Relaxed surfaces of ScSiS3 (R-3)

Miller indices refer to the conventional cell with roughly a = 6.2 Å, c = 18.9 Å. A slab's termination, or an adsorbate's site, needn't be the most stable one. Unless it was free, the lattice is the bulk crystal's, which may come from another functional.

A (0001) slab (12 S, 4 Sc and 4 Si atoms), relaxed in r2SCAN+rVV10:
20
Lattice="6.2098 0 0 -3.1049 5.3778 0 0 0 24.4631" pbc="T T F"
S 2.079 0.002 7.441
S 5.168 1.8 7.441
S 2.067 3.576 7.441
Si 0 0 7.951
Sc 0 3.585 9.043
Sc 3.105 1.793 9.053
Si 0 0 10.174
S 1.041 1.808 10.662
S -2.059 3.572 10.662
S 1.018 5.375 10.662
S 2.059 0.013 13.801
S 5.169 1.777 13.801
S 2.087 3.588 13.801
Si 0 3.585 14.289
Sc 0 0 15.42
Sc 3.105 1.793 15.41
Si 0 3.585 16.512
S 4.143 0.009 17.023
S 1.042 1.786 17.023
S 4.13 3.583 17.023
